Relaxed structures from a DFT study of acetylacetone (enol) adsorbed on Si0.5Ge0.5(100)-(2×1), with one Cl on each dimer atom

They can include metastable forms and reference structures, such as a clean host or a free molecule. Learned potentials proposed many of the starting structures, and made any amorphous part.

A slab (C5Cl8Ge28H24O2Si28), relaxed in r2SCAN+rVV10 with the first 32 atoms held:
95
Lattice="11.0667 0 0 0 11.0667 0 0 0 32" pbc="T T F"
H 3.596 0.844 5.008
H 9.13 0.837 5.006
H 4.705 1.918 5.013
H 10.255 1.961 5.027
H 0.814 3.579 5.035
H 6.37 3.603 5.013
H 1.926 4.693 5.019
H 7.489 4.716 5.039
H 9.122 6.337 5.039
H 3.593 6.367 5
H 4.722 7.495 5.027
H 10.248 7.492 5.04
H 0.82 9.111 5.042
H 6.348 9.117 5.04
H 1.931 10.231 5.012
H 7.464 10.232 5.009
Ge 2.767 0 5.954
Ge 8.3 0 5.954
Si 0 2.767 5.954
Ge 5.533 2.767 5.954
Ge 2.767 5.533 5.954
Si 8.3 5.533 5.954
Si 0 8.3 5.954
Si 5.533 8.3 5.954
Si 1.383 1.383 7.337
Ge 6.917 1.383 7.337
Si 4.15 4.15 7.337
Ge 9.683 4.15 7.337
Si 1.383 6.917 7.337
Si 6.917 6.917 7.337
Ge 4.15 9.683 7.337
Ge 9.683 9.683 7.337
Si 2.725 2.804 8.669
Si 0.047 5.513 8.697
Ge 5.537 5.532 8.717
Ge 2.754 8.28 8.734
Si 8.259 8.301 8.683
Si 5.545 11.049 8.71
Ge 0.001 0.043 8.756
Ge 8.331 2.743 8.778
Ge 4.115 1.383 9.99
Ge 9.661 6.896 9.988
Si 1.366 4.126 10.122
Si 6.937 4.162 10.06
Si 1.402 9.702 10.056
Si 9.715 1.401 10.214
Ge 4.163 6.922 10.207
Ge 6.904 9.665 10.156
Ge 5.538 2.776 11.371
Si 8.28 5.538 11.373
Ge 11.059 8.321 11.362
Si 2.768 11.055 11.376
Si 0.034 2.764 11.566
Ge 2.73 5.491 11.59
Si 5.535 8.307 11.627
Ge 8.338 11.063 11.611
Si 1.434 1.295 12.826
Si 6.966 6.844 12.84
Si 4.103 9.768 12.846
Ge 6.834 1.415 12.93
Ge 4.22 4.1 12.937
Ge 9.653 4.226 12.863
Ge 1.299 6.965 12.919
Si 9.776 9.63 12.886
Si 5.015 0.444 14.129
Ge 3.271 2.182 14.112
Ge 7.756 3.33 14.132
Si 6.035 5.102 14.13
Si 10.546 6.041 14.138
Ge 8.812 7.782 14.068
Ge 2.252 8.878 14.101
Si 0.481 10.604 14.08
Cl 11.035 0.066 15.995
Cl 5.576 5.652 16.044
Cl 5.483 10.986 16.048
Cl 2.716 2.686 16.14
Cl 10.99 5.555 16.078
Cl 8.281 8.307 16.101
Cl 2.768 8.386 16.141
Cl 8.262 2.857 16.189
H 8.189 5.648 18.078
H 7.892 0.276 18.194
O 5.819 7.195 18.819
H 5.607 8.682 18.796
O 5.933 9.659 18.853
C 7.74 5.812 19.064
C 7.05 7.143 19.055
C 7.22 9.56 19.107
H 7.02 5.017 19.245
C 7.942 10.856 19.172
C 7.818 8.332 19.255
H 8.879 8.27 19.449
H 8.985 10.719 19.45
H 8.545 5.779 19.799
H 7.452 0.455 19.885

A slab (C5Cl8Ge28H24O2Si28), relaxed in r2SCAN+rVV10 with the first 32 atoms held:
95
Lattice="11.0667 0 0 0 11.0667 0 0 0 32" pbc="T T F"
H 3.596 0.844 5.008
H 9.13 0.837 5.006
H 4.705 1.918 5.013
H 10.255 1.961 5.027
H 0.814 3.579 5.035
H 6.37 3.603 5.013
H 1.926 4.693 5.019
H 7.489 4.716 5.039
H 9.122 6.337 5.039
H 3.593 6.367 5
H 4.722 7.495 5.027
H 10.248 7.492 5.04
H 0.82 9.111 5.042
H 6.348 9.117 5.04
H 1.931 10.231 5.012
H 7.464 10.232 5.009
Ge 2.767 0 5.954
Ge 8.3 0 5.954
Si 0 2.767 5.954
Ge 5.533 2.767 5.954
Ge 2.767 5.533 5.954
Si 8.3 5.533 5.954
Si 0 8.3 5.954
Si 5.533 8.3 5.954
Si 1.383 1.383 7.337
Ge 6.917 1.383 7.337
Si 4.15 4.15 7.337
Ge 9.683 4.15 7.337
Si 1.383 6.917 7.337
Si 6.917 6.917 7.337
Ge 4.15 9.683 7.337
Ge 9.683 9.683 7.337
Si 2.725 2.804 8.666
Si 0.047 5.513 8.697
Ge 5.538 5.532 8.717
Ge 2.753 8.28 8.736
Si 8.258 8.301 8.68
Si 5.546 11.048 8.709
Ge 0.001 0.044 8.757
Ge 8.331 2.743 8.781
Ge 4.114 1.384 9.985
Ge 9.658 6.896 9.984
Si 1.366 4.124 10.119
Si 6.937 4.163 10.064
Si 1.399 9.702 10.06
Si 9.715 1.4 10.217
Ge 4.164 6.921 10.208
Ge 6.905 9.664 10.155
Ge 5.536 2.772 11.37
Si 8.282 5.541 11.375
Ge 11.049 8.322 11.363
Si 2.77 11.059 11.373
Si 0.035 2.767 11.566
Ge 2.73 5.487 11.588
Si 5.541 8.304 11.627
Ge 8.337 11.059 11.613
Si 1.435 1.297 12.825
Si 6.97 6.843 12.849
Si 4.107 9.769 12.838
Ge 6.834 1.413 12.927
Ge 4.22 4.099 12.938
Ge 9.655 4.228 12.863
Ge 1.293 6.961 12.908
Si 9.77 9.626 12.897
Si 5.018 0.438 14.129
Ge 3.276 2.177 14.112
Ge 7.761 3.324 14.13
Si 6.039 5.095 14.13
Si 10.551 6.037 14.146
Ge 8.811 7.779 14.096
Ge 2.25 8.876 14.072
Si 0.485 10.602 14.072
Cl 0.008 0.051 15.999
Cl 5.585 5.63 16.047
Cl 5.485 10.973 16.047
Cl 11.031 5.538 16.075
Cl 8.254 8.316 16.115
Cl 2.741 8.404 16.128
Cl 2.737 2.671 16.157
Cl 8.28 2.834 16.171
H 2.815 5.455 17.922
H 3.302 0.073 18.296
O 5.167 6.877 18.788
H 5.458 8.349 18.808
C 3.173 5.592 18.949
O 5.185 9.341 18.893
C 3.932 6.884 19.012
H 3.832 4.758 19.185
C 3.897 9.302 19.15
C 3.232 8.102 19.258
C 3.242 10.629 19.262
H 2.169 8.094 19.451
H 2.303 5.595 19.604
H 2.198 10.537 19.552
H 3.776 0.182 19.985

A slab (C5Cl8Ge28H24O2Si28), relaxed in r2SCAN+rVV10 with the first 32 atoms held:
95
Lattice="11.0667 0 0 0 11.0667 0 0 0 32" pbc="T T F"
H 3.596 0.844 5.008
H 9.13 0.837 5.006
H 4.705 1.918 5.013
H 10.255 1.961 5.027
H 0.814 3.579 5.035
H 6.37 3.603 5.013
H 1.926 4.693 5.019
H 7.489 4.716 5.039
H 9.122 6.337 5.039
H 3.593 6.367 5
H 4.722 7.495 5.027
H 10.248 7.492 5.04
H 0.82 9.111 5.042
H 6.348 9.117 5.04
H 1.931 10.231 5.012
H 7.464 10.232 5.009
Ge 2.767 0 5.954
Ge 8.3 0 5.954
Si 0 2.767 5.954
Ge 5.533 2.767 5.954
Ge 2.767 5.533 5.954
Si 8.3 5.533 5.954
Si 0 8.3 5.954
Si 5.533 8.3 5.954
Si 1.383 1.383 7.337
Ge 6.917 1.383 7.337
Si 4.15 4.15 7.337
Ge 9.683 4.15 7.337
Si 1.383 6.917 7.337
Si 6.917 6.917 7.337
Ge 4.15 9.683 7.337
Ge 9.683 9.683 7.337
Si 2.724 2.805 8.666
Si 0.046 5.514 8.697
Ge 5.538 5.532 8.717
Ge 2.753 8.281 8.736
Si 8.258 8.301 8.68
Si 5.546 11.048 8.709
Ge 0.001 0.044 8.757
Ge 8.331 2.744 8.781
Ge 4.114 1.384 9.984
Ge 9.657 6.897 9.985
Si 1.365 4.125 10.118
Si 6.938 4.164 10.064
Si 1.399 9.703 10.059
Si 9.714 1.4 10.217
Ge 4.165 6.922 10.208
Ge 6.905 9.665 10.155
Ge 5.536 2.772 11.367
Si 8.281 5.542 11.378
Ge 11.049 8.322 11.361
Si 2.769 11.061 11.372
Si 0.034 2.767 11.566
Ge 2.73 5.489 11.586
Si 5.54 8.306 11.627
Ge 8.336 11.06 11.614
Si 1.435 1.3 12.825
Si 4.106 9.771 12.837
Ge 6.832 1.415 12.928
Ge 4.22 4.098 12.932
Ge 9.655 4.229 12.864
Si 6.969 6.847 12.852
Ge 1.291 6.96 12.906
Si 9.77 9.627 12.896
Si 5.011 0.445 14.127
Ge 3.268 2.186 14.119
Ge 7.76 3.327 14.131
Si 6.035 5.095 14.126
Ge 8.82 7.773 14.09
Ge 2.249 8.875 14.069
Si 0.485 10.602 14.069
Si 10.558 6.031 14.152
Cl 0.004 0.041 15.999
Cl 5.535 5.605 16.041
Cl 5.496 10.981 16.046
Cl 2.714 2.698 16.144
Cl 11.051 5.558 16.075
Cl 8.278 8.303 16.126
Cl 2.738 8.406 16.125
Cl 8.281 2.846 16.174
H 0.029 8.218 18.094
H 5.703 8.046 18.163
H 3.114 5.676 18.757
O 1.619 5.856 18.793
O 4.082 6.024 18.811
C 1.542 7.081 19.047
C 3.955 7.303 19.088
C 0.197 7.745 19.068
H 10.482 7.005 19.225
C 5.234 8.056 19.151
C 2.715 7.871 19.255
H 2.631 8.927 19.466
H 5.077 9.087 19.46
H 5.924 7.563 19.838
H 0.146 8.528 19.824

A slab (C5Cl8Ge28H24O2Si28), relaxed in r2SCAN+rVV10 with the first 32 atoms held:
95
Lattice="11.0667 0 0 0 11.0667 0 0 0 32" pbc="T T F"
H 3.596 0.844 5.008
H 9.13 0.837 5.006
H 4.705 1.918 5.013
H 10.255 1.961 5.027
H 0.814 3.579 5.035
H 6.37 3.603 5.013
H 1.926 4.693 5.019
H 7.489 4.716 5.039
H 9.122 6.337 5.039
H 3.593 6.367 5
H 4.722 7.495 5.027
H 10.248 7.492 5.04
H 0.82 9.111 5.042
H 6.348 9.117 5.04
H 1.931 10.231 5.012
H 7.464 10.232 5.009
Ge 2.767 0 5.954
Ge 8.3 0 5.954
Si 0 2.767 5.954
Ge 5.533 2.767 5.954
Ge 2.767 5.533 5.954
Si 8.3 5.533 5.954
Si 0 8.3 5.954
Si 5.533 8.3 5.954
Si 1.383 1.383 7.337
Ge 6.917 1.383 7.337
Si 4.15 4.15 7.337
Ge 9.683 4.15 7.337
Si 1.383 6.917 7.337
Si 6.917 6.917 7.337
Ge 4.15 9.683 7.337
Ge 9.683 9.683 7.337
Si 2.725 2.804 8.668
Si 0.046 5.514 8.698
Ge 5.537 5.533 8.716
Ge 2.753 8.28 8.734
Si 8.259 8.301 8.683
Si 5.547 11.047 8.71
Ge 0.002 0.043 8.756
Ge 8.332 2.743 8.778
Ge 4.115 1.381 9.987
Ge 9.66 6.898 9.99
Si 1.365 4.126 10.12
Si 6.94 4.164 10.059
Si 1.4 9.701 10.058
Si 9.715 1.4 10.214
Ge 4.164 6.923 10.207
Ge 6.905 9.665 10.158
Ge 5.542 2.774 11.363
Si 8.28 5.54 11.377
Ge 11.055 8.323 11.367
Si 2.77 11.053 11.374
Si 0.032 2.766 11.564
Ge 2.728 5.494 11.586
Si 5.538 8.306 11.63
Ge 8.34 11.06 11.614
Si 1.432 1.294 12.819
Si 6.969 6.846 12.849
Si 4.102 9.764 12.848
Ge 6.836 1.416 12.925
Ge 4.223 4.101 12.921
Ge 9.654 4.228 12.865
Ge 1.294 6.964 12.917
Si 9.774 9.628 12.899
Si 5.012 0.449 14.118
Ge 3.271 2.185 14.092
Ge 7.755 3.332 14.131
Si 6.03 5.099 14.127
Ge 8.814 7.777 14.089
Ge 2.25 8.874 14.101
Si 0.485 10.607 14.081
Si 10.552 6.035 14.15
Cl 11.057 0.085 15.997
Cl 5.518 5.612 16.037
Cl 5.486 11.023 16.049
Cl 2.758 2.682 16.136
Cl 11.032 5.551 16.075
Cl 8.252 8.313 16.11
Cl 2.763 8.378 16.141
Cl 8.26 2.857 16.189
H 5.56 3.037 18.123
H 10.957 3.04 18.197
O 1.436 5.119 18.817
O 3.892 5.393 18.776
H 2.388 5.509 18.751
C 4.023 4.174 19.04
C 5.394 3.568 19.066
C 1.621 3.848 19.099
C 0.377 3.041 19.177
H 6.148 4.346 19.16
C 2.886 3.336 19.26
H 0.584 2.015 19.473
H 3.017 2.286 19.476
H 5.492 2.838 19.87
H 10.746 3.497 19.881

A slab (C5Cl8Ge28H24O2Si28), relaxed in r2SCAN+rVV10 with the first 32 atoms held:
95
Lattice="11.0667 0 0 0 11.0667 0 0 0 32" pbc="T T F"
H 3.596 0.844 5.008
H 9.13 0.837 5.006
H 4.705 1.918 5.013
H 10.255 1.961 5.027
H 0.814 3.579 5.035
H 6.37 3.603 5.013
H 1.926 4.693 5.019
H 7.489 4.716 5.039
H 9.122 6.337 5.039
H 3.593 6.367 5
H 4.722 7.495 5.027
H 10.248 7.492 5.04
H 0.82 9.111 5.042
H 6.348 9.117 5.04
H 1.931 10.231 5.012
H 7.464 10.232 5.009
Ge 2.767 0 5.954
Ge 8.3 0 5.954
Si 0 2.767 5.954
Ge 5.533 2.767 5.954
Ge 2.767 5.533 5.954
Si 8.3 5.533 5.954
Si 0 8.3 5.954
Si 5.533 8.3 5.954
Si 1.383 1.383 7.337
Ge 6.917 1.383 7.337
Si 4.15 4.15 7.337
Ge 9.683 4.15 7.337
Si 1.383 6.917 7.337
Si 6.917 6.917 7.337
Ge 4.15 9.683 7.337
Ge 9.683 9.683 7.337
Si 2.726 2.808 8.672
Si 0.053 5.514 8.695
Ge 5.534 5.534 8.724
Ge 2.764 8.268 8.731
Si 8.254 8.302 8.684
Si 5.539 11.052 8.711
Ge 0.001 0.044 8.755
Ge 8.322 2.749 8.773
Ge 4.115 1.39 9.999
Ge 9.657 6.888 9.978
Si 1.411 9.692 10.037
Si 1.387 4.15 10.128
Si 6.926 4.155 10.068
Si 9.705 1.411 10.2
Ge 4.16 6.917 10.228
Ge 6.879 9.653 10.156
Ge 0.009 8.305 11.337
Ge 5.529 2.781 11.402
Si 8.286 5.524 11.368
Si 2.774 11.034 11.365
Si 0.03 2.791 11.529
Ge 8.306 0.006 11.576
Ge 2.761 5.484 11.649
Si 5.53 8.294 11.662
Si 1.423 1.314 12.749
Si 6.99 6.82 12.845
Si 9.778 9.656 12.796
Ge 6.842 1.42 12.941
Ge 9.652 4.219 12.86
Ge 1.311 6.988 12.943
Si 4.085 9.758 12.887
Ge 4.304 4.137 13.026
Ge 8.828 7.827 13.988
Si 0.422 10.669 14.006
Si 4.99 0.467 14.121
Ge 3.229 2.192 14.053
Ge 7.73 3.364 14.124
Si 10.542 6.054 14.121
Ge 2.169 8.959 14.123
Si 6.006 5.309 14.376
Cl 4.473 6.668 15.117
Cl 10.858 0.096 15.895
Cl 8.1 8.555 15.93
Cl 2.376 2.514 16.047
Cl 5.412 0.009 16.088
Cl 8.445 2.643 16.084
H 5.391 3.077 16.062
O 6.718 5.379 16.076
Cl 11.005 5.567 16.069
Cl 2.381 8.761 16.283
H 4.298 4.33 16.642
C 5.188 3.751 16.901
C 6.33 4.665 17.086
H 8.144 6.565 17.108
H 4.979 3.147 17.779
O 8.574 6.445 17.979
C 6.942 4.746 18.344
C 8.004 5.536 18.722
H 6.566 4.061 19.089
H 9.671 5.076 19.92
C 8.641 5.414 20.056
H 8.688 6.395 20.532
H 8.113 4.712 20.694
